Relaxed structures from a DFT study of interstitial Cu at the extrinsic stacking fault on (0001) in GaN (P63mc)

They can include metastable forms and reference structures, such as a clean host or a free molecule. Learned potentials proposed many of the starting structures, and made any amorphous part.

A guest at one site (CuGa132N132, charge +1), relaxed in r2SCAN:
265
Lattice="9.551 -5.5143 0 0 11.0286 0 0 0 28.5262" pbc="T T T"
Ga 4.776 -2.757 -0.003
Ga 0.001 0 -0.003
Ga 3.184 0 -0.002
Ga 6.368 0 -0.003
Ga 1.593 2.757 -0.003
Ga 4.776 2.757 -0.003
Ga 1.592 8.272 -0.003
N 4.776 -2.757 1.947
N 7.96 -2.757 1.947
N 0.001 0 1.947
N 3.184 0 1.948
N 6.368 0 1.947
N 1.593 2.757 1.947
N 4.776 2.757 1.947
N 7.96 2.757 1.947
N 0.001 5.514 1.947
N 3.184 5.515 1.947
N 6.368 5.514 1.947
N 1.592 8.272 1.947
Ga 6.368 -3.676 2.581
Ga 1.592 -0.919 2.583
Ga 4.776 -0.919 2.583
Ga 7.96 -0.919 2.581
Ga 0.001 1.838 2.581
Ga 3.184 1.838 2.583
Ga 6.368 1.838 2.581
Ga 1.593 4.596 2.581
Ga 4.776 4.596 2.581
Ga 7.96 4.595 2.581
Ga 0 7.353 2.581
Ga 3.184 7.353 2.581
N 6.368 -3.676 4.534
N 1.592 -0.919 4.537
N 4.777 -0.919 4.537
N 7.96 -0.919 4.534
N 0.001 1.838 4.535
N 3.184 1.839 4.537
N 6.368 1.838 4.535
N 1.593 4.596 4.534
N 4.776 4.596 4.534
N 7.96 4.595 4.534
N 0 7.353 4.534
N 3.184 7.353 4.535
Ga 4.777 -2.758 5.166
Ga 7.96 -2.757 5.165
Ga -0.001 0.001 5.166
Ga 3.184 0 5.166
Ga 6.369 0.001 5.166
Ga 1.591 2.758 5.166
Ga 4.777 2.758 5.166
Ga 7.96 2.757 5.165
Ga 0.001 5.515 5.165
Ga 3.184 5.515 5.165
Ga 6.368 5.515 5.165
Ga 1.592 8.27 5.166
N 9.548 -5.514 7.122
N 7.961 -2.758 7.121
N 3.184 0 7.125
N 6.371 0.001 7.122
N 1.591 2.76 7.122
N 4.778 2.76 7.122
N 7.959 2.757 7.121
N 0.001 5.515 7.121
N 3.184 5.516 7.121
N 6.368 5.515 7.121
N 1.591 8.269 7.122
N 4.777 8.269 7.122
Ga 4.781 -0.921 7.743
Ga 3.184 1.844 7.743
Ga 1.588 10.107 7.743
Ga 6.372 -3.678 7.751
Ga 7.963 -0.921 7.751
Ga 0 1.839 7.752
Ga 6.368 1.839 7.752
Ga 9.548 1.836 7.75
Ga 1.593 4.6 7.75
Ga 4.776 4.6 7.75
Ga 7.956 4.593 7.75
Ga 3.184 7.352 7.752
N 6.376 -3.679 9.709
N 4.784 -0.923 9.704
N 7.967 -0.924 9.709
N 0.003 1.837 9.713
N 3.184 1.847 9.704
N 6.366 1.837 9.713
N 9.544 1.835 9.709
N 1.594 4.604 9.709
N 4.775 4.604 9.709
N 7.953 4.59 9.709
N 3.184 7.355 9.713
N 1.585 10.106 9.704
Ga 4.786 -2.763 10.325
Ga 7.963 -2.759 10.345
Ga 3.184 0 10.286
Ga 6.378 -0.005 10.325
Ga 1.592 2.769 10.325
Ga 4.776 2.769 10.325
Ga 7.957 2.755 10.345
Ga 0.001 5.515 10.343
Ga 3.184 5.518 10.345
Ga 6.368 5.515 10.343
Ga 9.541 5.509 10.325
Ga 1.582 8.266 10.325
N 3.184 0 12.234
N 7.96 -2.757 12.309
N 6.399 -0.009 12.292
N 1.586 2.789 12.292
N 4.783 2.789 12.292
N 7.959 2.757 12.309
N 0.001 5.515 12.305
N 3.184 5.515 12.309
N 6.368 5.515 12.305
N 9.521 5.505 12.292
N 1.569 8.25 12.292
N 4.8 8.25 12.292
Ga 6.373 -1.841 12.949
Ga 1.498 0.974 12.867
Ga 4.87 0.974 12.867
Ga 3.184 3.682 12.949
Ga 9.547 3.674 12.949
Ga 3.184 9.082 12.867
Ga 9.539 -1.825 12.952
Ga 7.977 0.924 12.952
Ga 6.381 3.689 12.952
Ga 1.588 6.416 12.952
Ga 4.781 6.416 12.952
Ga 7.942 6.438 12.952
Cu 3.184 0 14.241
N 6.395 -1.854 14.906
N 1.542 0.948 14.936
N 4.826 0.948 14.936
N 7.965 0.917 14.908
N 0 3.682 14.908
N 3.184 3.708 14.906
N 6.368 3.682 14.908
N 9.524 3.661 14.906
N 1.588 6.431 14.908
N 4.781 6.431 14.908
N 7.955 6.431 14.908
N 3.184 9.132 14.936
Ga 9.513 -3.654 15.577
Ga 4.868 -0.972 15.639
Ga 7.972 -0.913 15.564
Ga 3.184 1.944 15.639
Ga 6.406 1.86 15.577
Ga 1.581 4.603 15.564
Ga 4.787 4.603 15.564
Ga 7.947 4.601 15.564
Ga -0.001 7.339 15.564
Ga 3.184 7.308 15.577
Ga 6.369 7.339 15.564
Ga 1.501 10.057 15.639
N 9.544 -3.672 17.52
N 4.784 -0.923 17.547
N 7.959 -0.917 17.511
N 3.184 1.847 17.547
N 6.375 1.843 17.52
N 1.591 4.594 17.511
N 4.778 4.594 17.511
N 7.961 4.598 17.511
N 3.184 7.344 17.52
N 0.003 7.352 17.511
N 6.366 7.352 17.511
N 1.585 10.105 17.547
Ga 9.538 -5.505 18.183
Ga 7.952 -2.752 18.172
Ga 3.184 0 18.176
Ga 6.381 0.009 18.183
Ga 1.578 2.764 18.183
Ga 4.79 2.764 18.183
Ga 7.968 2.762 18.172
Ga 0.001 5.514 18.169
Ga 3.184 5.505 18.172
Ga 6.368 5.514 18.169
Ga 1.593 8.256 18.183
Ga 4.775 8.256 18.183
N 9.549 -5.512 20.119
N 7.957 -2.755 20.113
N 3.184 0 20.114
N 6.37 0.002 20.119
N 1.589 2.758 20.119
N 4.779 2.758 20.119
N 7.962 2.759 20.113
N 0 5.514 20.111
N 3.184 5.511 20.113
N 6.368 5.514 20.111
N 1.593 8.269 20.119
N 4.775 8.269 20.119
Ga 6.369 -3.678 20.765
Ga 9.548 -3.674 20.767
Ga 1.592 -0.919 20.763
Ga 4.777 -0.919 20.763
Ga 7.961 -0.919 20.765
Ga 3.184 1.839 20.763
Ga 6.371 1.84 20.767
Ga 1.591 4.597 20.765
Ga 4.777 4.597 20.765
Ga 7.958 4.596 20.765
Ga 3.184 7.349 20.767
Ga 0 7.351 20.765
N 6.368 -3.677 22.706
N 1.592 -0.919 22.705
N 4.776 -0.919 22.705
N 7.96 -0.919 22.706
N 0 1.839 22.707
N 3.184 1.838 22.705
N 6.369 1.839 22.707
N 1.592 4.596 22.706
N 4.776 4.596 22.706
N 7.959 4.595 22.706
N 0 7.352 22.706
N 3.184 7.352 22.707
Ga 4.776 -2.757 23.351
Ga 7.959 -2.757 23.353
Ga 0 0 23.351
Ga 3.184 0 23.35
Ga 6.368 0 23.351
Ga 1.592 2.757 23.351
Ga 4.776 2.757 23.351
Ga 7.96 2.758 23.353
Ga 0.001 5.514 23.353
Ga 3.184 5.514 23.353
Ga 6.368 5.514 23.353
Ga 1.592 8.272 23.351
N 4.776 -2.757 25.296
N 7.96 -2.757 25.297
N 0.001 0 25.296
N 3.184 0 25.295
N 6.368 0 25.296
N 1.592 2.757 25.296
N 4.776 2.757 25.296
N 7.96 2.757 25.297
N 0.001 5.514 25.297
N 3.184 5.514 25.297
N 6.368 5.514 25.297
N 1.592 8.272 25.296
Ga 6.368 -3.676 25.938
Ga 1.593 -0.919 25.938
Ga 4.776 -0.919 25.938
Ga 7.96 -0.919 25.938
Ga 0.001 1.838 25.938
Ga 3.184 1.838 25.938
Ga 6.368 1.838 25.938
Ga 1.592 4.595 25.938
Ga 4.776 4.595 25.938
Ga 7.96 4.596 25.938
Ga 0.001 7.353 25.938
Ga 3.184 7.353 25.938
N 6.368 -3.676 27.885
N 1.593 -0.919 27.885
N 4.776 -0.919 27.885
N 7.96 -0.919 27.885
N 0.001 1.838 27.885
N 3.184 1.838 27.885
N 6.368 1.838 27.885
N 1.592 4.595 27.885
N 4.776 4.595 27.885
N 7.96 4.596 27.885
N 0.001 7.353 27.885
N 3.184 7.353 27.885
Ga 7.96 -2.757 28.523
Ga 7.96 2.757 28.523
Ga 0.001 5.514 28.523
Ga 3.184 5.515 28.523
Ga 6.368 5.514 28.523

A guest at one site (CuGa132N132, charge +1), relaxed in r2SCAN:
265
Lattice="9.551 -5.5143 0 0 11.0286 0 0 0 28.5262" pbc="T T T"
Ga 3.18 -0.013 0.012
Ga 6.364 -0.02 0.004
Ga 4.774 2.742 0.002
Ga 7.952 2.713 0.016
Ga 0.001 5.484 0.005
Ga 3.189 5.494 0.004
Ga 6.373 5.502 0.012
Ga 1.601 8.228 0.016
Ga 4.779 8.256 0.002
Ga 7.942 -2.764 0.058
Ga 1.61 2.75 0.058
Ga 0.001 10.885 0.26
N 6.367 -0.016 1.949
N 4.777 2.74 1.949
N 3.186 5.498 1.949
N 4.776 8.254 1.949
N 7.937 -2.759 2.005
N 3.181 -0.016 1.96
N 7.957 2.733 1.962
N 1.616 2.755 2.005
N 0.001 5.494 1.952
N 6.372 5.498 1.96
N 1.595 8.247 1.962
N 0.001 10.963 2.126
Ga 4.779 -0.937 2.603
Ga 7.956 -0.926 2.621
Ga 0.001 1.838 2.613
Ga 3.193 1.822 2.624
Ga 6.363 1.816 2.605
Ga 1.597 4.588 2.621
Ga 4.774 4.577 2.602
Ga 0.001 7.33 2.611
Ga 3.19 7.33 2.605
Ga 6.36 7.336 2.624
Ga 7.925 4.55 2.667
Ga 1.628 10.065 2.667
N 4.779 -0.934 4.549
N 4.774 4.58 4.549
N 7.96 -0.926 4.563
N 0.001 1.828 4.564
N 3.19 1.821 4.565
N 6.366 1.823 4.551
N 1.593 4.589 4.563
N 7.946 4.573 4.593
N 0.001 7.34 4.556
N 3.186 7.337 4.551
N 6.363 7.335 4.566
N 1.607 10.087 4.593
Ga 7.959 -2.769 5.2
Ga 3.196 -0.013 5.215
Ga 6.367 -0.013 5.201
Ga 1.594 2.745 5.2
Ga 4.779 2.745 5.202
Ga 7.957 2.733 5.212
Ga 0.001 5.503 5.206
Ga 3.186 5.501 5.201
Ga 6.357 5.502 5.215
Ga 1.596 8.247 5.212
Ga 4.774 8.259 5.202
Ga 0.001 11.016 5.201
N 7.959 -2.765 7.146
N 6.367 -0.009 7.146
N 1.594 2.749 7.146
N 4.778 2.75 7.147
N 0.001 5.505 7.149
N 3.186 5.506 7.146
N 4.775 8.264 7.147
N 0.001 11.019 7.147
N 3.188 -0.008 7.155
N 7.96 2.744 7.154
N 6.365 5.506 7.155
N 1.593 8.258 7.154
Ga 4.778 -0.928 7.791
Ga 7.959 -0.928 7.786
Ga 0.001 1.83 7.784
Ga 3.185 1.832 7.787
Ga 6.367 1.828 7.79
Ga 1.594 4.587 7.786
Ga 4.775 4.587 7.791
Ga 7.96 4.586 7.786
Ga 0.001 7.341 7.793
Ga 3.186 7.343 7.79
Ga 6.368 7.346 7.787
Ga 1.593 10.101 7.786
N 4.777 -0.923 9.737
N 7.96 -0.922 9.734
N 0.001 1.835 9.732
N 3.185 1.836 9.735
N 6.367 1.834 9.736
N 1.593 4.592 9.734
N 4.776 4.592 9.737
N 7.96 4.591 9.734
N 0.001 7.348 9.738
N 3.186 7.348 9.736
N 6.368 7.35 9.735
N 1.593 10.106 9.734
Ga 7.961 -2.76 10.367
Ga 3.184 -0.002 10.367
Ga 6.368 -0.003 10.369
Ga 1.592 2.754 10.367
Ga 4.776 2.754 10.369
Ga 7.96 2.754 10.368
Ga 0.001 5.51 10.368
Ga 3.184 5.511 10.369
Ga 6.369 5.512 10.367
Ga 1.593 8.268 10.368
Ga 4.777 8.269 10.369
Ga 0.001 11.026 10.367
N 4.776 -2.754 12.321
N 7.961 -2.755 12.32
N 0.001 0.003 12.32
N 3.183 0.003 12.32
N 6.368 0.002 12.32
N 1.592 2.759 12.32
N 4.777 2.76 12.321
N 7.961 2.759 12.32
N 0.001 5.514 12.32
N 3.185 5.516 12.32
N 6.37 5.517 12.32
N 1.592 8.273 12.32
Ga 7.961 -4.592 12.955
Ga 3.183 -1.835 12.951
Ga 6.368 -1.836 12.952
Ga 1.592 0.922 12.955
Ga 4.775 0.923 12.952
Ga 7.96 0.92 12.951
Ga 0.001 3.678 12.955
Ga 3.184 3.678 12.952
Ga 6.37 3.68 12.951
Ga 1.593 6.435 12.951
Ga 4.777 6.437 12.952
Ga 0.001 9.194 12.951
N 7.961 -4.587 14.912
N 3.181 -1.829 14.906
N 6.368 -1.831 14.907
N 1.591 0.927 14.912
N 4.775 0.929 14.906
N 7.96 0.924 14.906
N 0.001 3.682 14.912
N 3.185 3.683 14.907
N 6.371 3.685 14.906
N 1.593 6.438 14.906
N 4.778 6.443 14.906
N 0.001 9.199 14.906
Ga 6.369 -3.667 15.539
Ga 1.59 -0.911 15.54
Ga 4.775 -0.91 15.53
Ga 7.959 -0.913 15.538
Ga 0.001 1.846 15.544
Ga 3.184 1.847 15.539
Ga 6.369 1.847 15.532
Ga 1.594 4.602 15.538
Ga 4.778 4.604 15.53
Ga 7.963 4.604 15.54
Ga 0.001 7.361 15.531
Ga 3.184 7.361 15.532
N 6.369 -3.662 17.5
N 1.588 -0.906 17.5
N 4.775 -0.906 17.484
N 7.957 -0.909 17.499
N 0.001 1.852 17.509
N 3.183 1.853 17.5
N 6.37 1.852 17.486
N 1.595 4.606 17.499
N 4.778 4.608 17.484
N 7.965 4.609 17.5
N 0.001 7.367 17.485
N 3.183 7.367 17.486
Ga 4.771 -2.74 18.116
Ga 7.96 -2.744 18.133
Ga 0.001 0.015 18.138
Ga 3.187 0.009 18.116
Ga 6.361 0.017 18.115
Ga 1.593 2.771 18.133
Ga 4.782 2.774 18.116
Ga 7.961 2.767 18.12
Ga 0.001 5.533 18.111
Ga 3.191 5.531 18.115
Ga 6.366 5.524 18.116
Ga 1.592 8.281 18.12
N 4.767 -2.735 20.069
N 7.958 -2.739 20.109
N 0.001 0.025 20.115
N 3.191 0.008 20.069
N 6.356 0.024 20.068
N 1.595 2.776 20.109
N 4.785 2.779 20.069
N 7.961 2.769 20.076
N 0.001 5.545 20.061
N 3.196 5.539 20.068
N 6.362 5.522 20.069
N 1.591 8.283 20.076
Ga 1.609 -0.913 20.697
Ga 4.78 -0.906 20.714
Ga 7.956 -0.87 20.676
Ga 3.212 1.84 20.679
Ga 0.001 1.865 20.72
Ga 6.368 1.857 20.712
Ga 1.596 4.645 20.676
Ga 4.773 4.609 20.714
Ga 7.944 4.601 20.697
Ga 0.001 7.375 20.715
Ga 3.184 7.372 20.712
Ga 6.341 7.355 20.679
N 7.949 -0.841 22.623
N 3.24 1.83 22.628
N 1.604 4.673 22.623
N 6.313 7.344 22.628
N 1.615 -0.92 22.651
N 4.781 -0.906 22.673
N 6.371 1.861 22.668
N 4.772 4.608 22.673
N 7.937 4.594 22.651
N 0.001 7.375 22.673
N 3.181 7.376 22.668
N 0.001 1.889 22.793
Ga 7.81 -2.655 23.162
Ga 1.743 2.859 23.162
Ga 0.001 10.963 23.208
Ga 4.754 -2.738 23.323
Ga 3.192 0.008 23.314
Ga 6.353 0.038 23.318
Ga 4.799 2.776 23.323
Ga 7.958 2.758 23.319
Ga 0.001 5.541 23.308
Ga 6.361 5.522 23.314
Ga 3.199 5.553 23.318
Ga 1.595 8.273 23.319
Ga 0.001 2.091 24.977
N 7.847 -2.654 25.123
N 1.706 2.86 25.123
N 0.001 10.931 25.157
N 4.779 -2.752 25.274
N 3.182 0.003 25.269
N 6.355 0.018 25.269
N 7.953 2.737 25.274
N 4.773 2.762 25.274
N 0.001 5.513 25.262
N 3.197 5.533 25.269
N 6.371 5.518 25.269
N 1.599 8.251 25.274
Ga 6.376 -3.673 25.92
Ga 4.781 -0.917 25.926
Ga 7.946 -0.885 25.924
Ga 3.176 1.841 25.92
Ga 6.353 1.837 25.933
Ga 7.917 4.55 25.921
Ga 1.607 4.629 25.924
Ga 4.771 4.598 25.926
Ga 0.001 7.346 25.932
Ga 3.2 7.351 25.933
Ga 1.635 10.064 25.922
Cu -0.001 0.872 26.735
N 4.769 -0.932 27.875
N 7.957 -0.944 27.869
N 3.175 1.827 27.868
N 6.361 1.816 27.877
N 1.596 4.571 27.868
N 4.784 4.582 27.875
N 7.968 4.56 27.905
N 0.001 7.325 27.88
N 3.191 7.331 27.877
N 6.378 7.341 27.868
N 1.585 10.074 27.905
N 0.001 1.79 28.271

A guest at one site (CuGa132N132, charge +1), relaxed in r2SCAN:
265
Lattice="9.551 -5.5143 0 0 11.0286 0 0 0 28.5262" pbc="T T T"
Ga 7.941 -2.754 -0.001
Ga 4.784 -2.748 -0.001
Ga 3.18 -0.045 0.006
Ga 6.368 -0.017 -0.001
Ga 9.51 0.021 0.006
Ga 7.971 2.76 -0.001
Ga 6.402 5.535 0.006
Ga 9.544 5.498 -0.001
Ga 1.577 8.281 -0.001
Ga 1.484 2.695 0.079
Ga 4.877 2.695 0.079
Ga 3.18 5.634 0.079
N 7.955 -2.759 1.946
N 3.18 -0.006 1.948
N 6.364 -0.002 1.946
N 9.543 0.001 1.948
N 7.957 2.756 1.946
N 6.368 5.516 1.948
N 9.547 5.512 1.946
N 1.588 8.271 1.946
N 4.772 8.271 1.946
N 1.579 2.75 1.982
N 4.782 2.75 1.982
N 3.18 5.524 1.982
Ga 9.528 -3.689 2.621
Ga 4.775 -0.921 2.603
Ga 7.954 -0.923 2.603
Ga 3.18 1.825 2.61
Ga 6.383 1.826 2.621
Ga 9.549 1.84 2.603
Ga 1.578 4.6 2.61
Ga 4.782 4.6 2.61
Ga 7.958 4.591 2.603
Ga 3.18 7.373 2.621
Ga 6.363 7.354 2.603
Ga 1.585 10.108 2.603
N 4.773 -0.92 4.544
N 7.956 -0.921 4.544
N 3.18 1.836 4.547
N 9.548 1.837 4.544
N 1.587 4.595 4.547
N 4.773 4.595 4.547
N 7.956 4.593 4.544
N 6.363 7.352 4.544
N 1.588 10.109 4.544
N 9.543 -3.68 4.554
N 6.368 1.834 4.554
N 3.18 7.356 4.554
Ga 4.774 -2.756 5.199
Ga 7.953 -2.758 5.199
Ga 3.18 -0.003 5.196
Ga 6.365 -0.004 5.199
Ga 9.546 0 5.196
Ga 1.588 2.755 5.196
Ga 4.773 2.755 5.196
Ga 7.959 2.757 5.199
Ga 3.18 5.514 5.196
Ga 6.366 5.514 5.196
Ga 9.547 5.51 5.199
Ga 1.586 8.272 5.199
N 7.955 -2.758 7.14
N 3.18 -0.002 7.138
N 6.364 -0.002 7.14
N 9.547 -0.001 7.138
N 1.588 2.756 7.137
N 4.772 2.756 7.137
N 7.956 2.756 7.14
N 3.18 5.513 7.137
N 6.364 5.513 7.138
N 9.548 5.512 7.14
N 1.588 8.271 7.14
N 4.773 8.271 7.14
Ga 9.548 -3.677 7.784
Ga 4.772 -0.92 7.786
Ga 7.956 -0.92 7.786
Ga 3.18 1.837 7.784
Ga 6.364 1.837 7.784
Ga 9.548 1.837 7.786
Ga 1.588 4.594 7.784
Ga 4.772 4.594 7.784
Ga 7.956 4.594 7.786
Ga 3.18 7.351 7.784
Ga 6.364 7.351 7.786
Ga 1.589 10.108 7.786
N 9.548 -3.677 9.729
N 4.772 -0.92 9.73
N 7.956 -0.92 9.73
N 3.18 1.837 9.728
N 6.364 1.837 9.729
N 9.548 1.837 9.73
N 1.588 4.594 9.728
N 4.772 4.594 9.728
N 7.956 4.594 9.73
N 3.18 7.351 9.729
N 6.364 7.351 9.73
N 1.589 10.108 9.73
Ga 7.956 -2.758 10.37
Ga 3.18 -0.001 10.37
Ga 6.364 -0.001 10.37
Ga 9.548 -0.001 10.37
Ga 1.589 2.756 10.37
Ga 4.772 2.756 10.37
Ga 7.956 2.756 10.37
Ga 3.18 5.513 10.37
Ga 6.364 5.513 10.37
Ga 9.548 5.513 10.37
Ga 1.589 8.27 10.37
Ga 4.772 8.27 10.37
N 7.956 -2.758 12.319
N 3.18 -0.001 12.319
N 6.364 -0.001 12.319
N 9.548 -0.001 12.319
N 1.589 2.756 12.319
N 4.772 2.756 12.319
N 7.956 2.756 12.319
N 3.18 5.513 12.319
N 6.364 5.513 12.319
N 9.548 5.513 12.319
N 1.588 8.27 12.319
N 4.772 8.27 12.319
Ga 6.364 -1.839 12.959
Ga 9.548 -1.839 12.959
Ga 1.589 0.918 12.959
Ga 4.772 0.918 12.959
Ga 7.956 0.918 12.959
Ga 3.18 3.675 12.959
Ga 6.364 3.675 12.959
Ga 9.548 3.675 12.959
Ga 1.588 6.432 12.959
Ga 4.772 6.432 12.959
Ga 7.956 6.432 12.959
Ga 3.18 9.189 12.959
N 6.364 -1.839 14.911
N 9.548 -1.839 14.911
N 1.589 0.918 14.911
N 4.772 0.918 14.911
N 7.955 0.918 14.911
N 3.18 3.675 14.912
N 6.364 3.675 14.911
N 9.548 3.675 14.911
N 1.588 6.432 14.911
N 4.772 6.432 14.911
N 7.956 6.432 14.911
N 3.18 9.189 14.911
Ga 9.548 -3.677 15.547
Ga 4.772 -0.92 15.547
Ga 7.956 -0.92 15.547
Ga 3.18 1.837 15.548
Ga 6.363 1.837 15.547
Ga 9.547 1.837 15.547
Ga 1.588 4.594 15.548
Ga 4.772 4.594 15.548
Ga 7.956 4.594 15.547
Ga 3.18 7.351 15.547
Ga 6.364 7.351 15.547
Ga 1.589 10.108 15.547
N 9.548 -3.677 17.502
N 4.772 -0.92 17.501
N 7.956 -0.92 17.501
N 3.18 1.837 17.504
N 6.363 1.837 17.502
N 9.547 1.837 17.501
N 1.588 4.594 17.504
N 4.772 4.594 17.504
N 7.956 4.594 17.501
N 3.18 7.35 17.502
N 6.364 7.351 17.501
N 1.589 10.108 17.501
Ga 7.956 -2.758 18.135
Ga 3.18 -0.002 18.137
Ga 6.364 -0.001 18.135
Ga 9.547 -0.001 18.137
Ga 1.588 2.756 18.138
Ga 4.772 2.756 18.138
Ga 7.955 2.756 18.135
Ga 3.18 5.513 18.138
Ga 6.364 5.513 18.137
Ga 9.548 5.513 18.135
Ga 1.588 8.27 18.135
Ga 4.772 8.27 18.135
N 7.956 -2.758 20.09
N 3.18 -0.003 20.094
N 6.363 -0.001 20.09
N 9.546 -0.001 20.094
N 1.588 2.756 20.096
N 4.772 2.756 20.096
N 7.955 2.756 20.09
N 3.18 5.513 20.096
N 6.365 5.514 20.094
N 9.548 5.513 20.09
N 1.588 8.27 20.09
N 4.772 8.27 20.09
Ga 6.364 -3.675 20.719
Ga 9.545 -3.679 20.72
Ga 4.774 -0.922 20.719
Ga 7.953 -0.921 20.719
Ga 3.18 1.835 20.721
Ga 6.367 1.835 20.72
Ga 9.547 1.84 20.719
Ga 1.587 4.595 20.721
Ga 4.774 4.595 20.721
Ga 7.958 4.593 20.719
Ga 3.18 7.354 20.72
Ga 1.586 10.106 20.719
N 6.366 -3.672 22.677
N 9.543 -3.68 22.678
N 4.776 -0.925 22.677
N 7.95 -0.922 22.677
N 3.18 1.831 22.684
N 6.368 1.834 22.678
N 9.546 1.843 22.677
N 1.584 4.597 22.684
N 4.777 4.597 22.683
N 7.962 4.593 22.677
N 3.18 7.356 22.678
N 1.584 10.104 22.677
Ga 7.956 -2.756 23.313
Ga 3.18 -0.018 23.291
Ga 6.361 -0.002 23.313
Ga 9.533 0.007 23.291
Ga 1.583 2.753 23.294
Ga 4.777 2.753 23.294
Ga 7.955 2.758 23.313
Ga 3.18 5.519 23.294
Ga 6.379 5.522 23.291
Ga 9.55 5.512 23.313
Ga 1.586 8.268 23.313
Ga 4.774 8.268 23.313
N 7.96 -2.752 25.274
N 0.004 -0.001 25.274
N 3.18 -0.046 25.252
N 6.357 -0.001 25.274
N 9.508 0.021 25.252
N 1.58 2.751 25.26
N 4.781 2.751 25.26
N 7.952 2.762 25.274
N 3.18 5.523 25.26
N 6.403 5.536 25.252
N 1.585 8.264 25.274
N 4.776 8.264 25.274
Ga 3.18 1.76 25.833
Ga 1.522 4.632 25.833
Ga 4.839 4.632 25.833
Ga 6.372 -3.665 25.914
Ga 9.541 -3.681 25.911
Ga 4.779 -0.934 25.914
Ga 7.941 -0.92 25.914
Ga 6.37 1.833 25.911
Ga 9.54 1.85 25.914
Ga 7.971 4.594 25.914
Ga 3.18 7.358 25.911
Ga 1.581 10.095 25.914
Cu 3.18 3.675 27.284
N 6.363 -3.672 27.869
N 9.514 -3.697 27.869
N 4.777 -0.922 27.869
N 7.952 -0.924 27.869
N 3.18 1.779 27.885
N 6.397 1.818 27.869
N 9.549 1.842 27.869
N 1.538 4.623 27.885
N 4.822 4.623 27.885
N 7.96 4.59 27.869
N 3.18 7.39 27.869
N 1.583 10.107 27.869
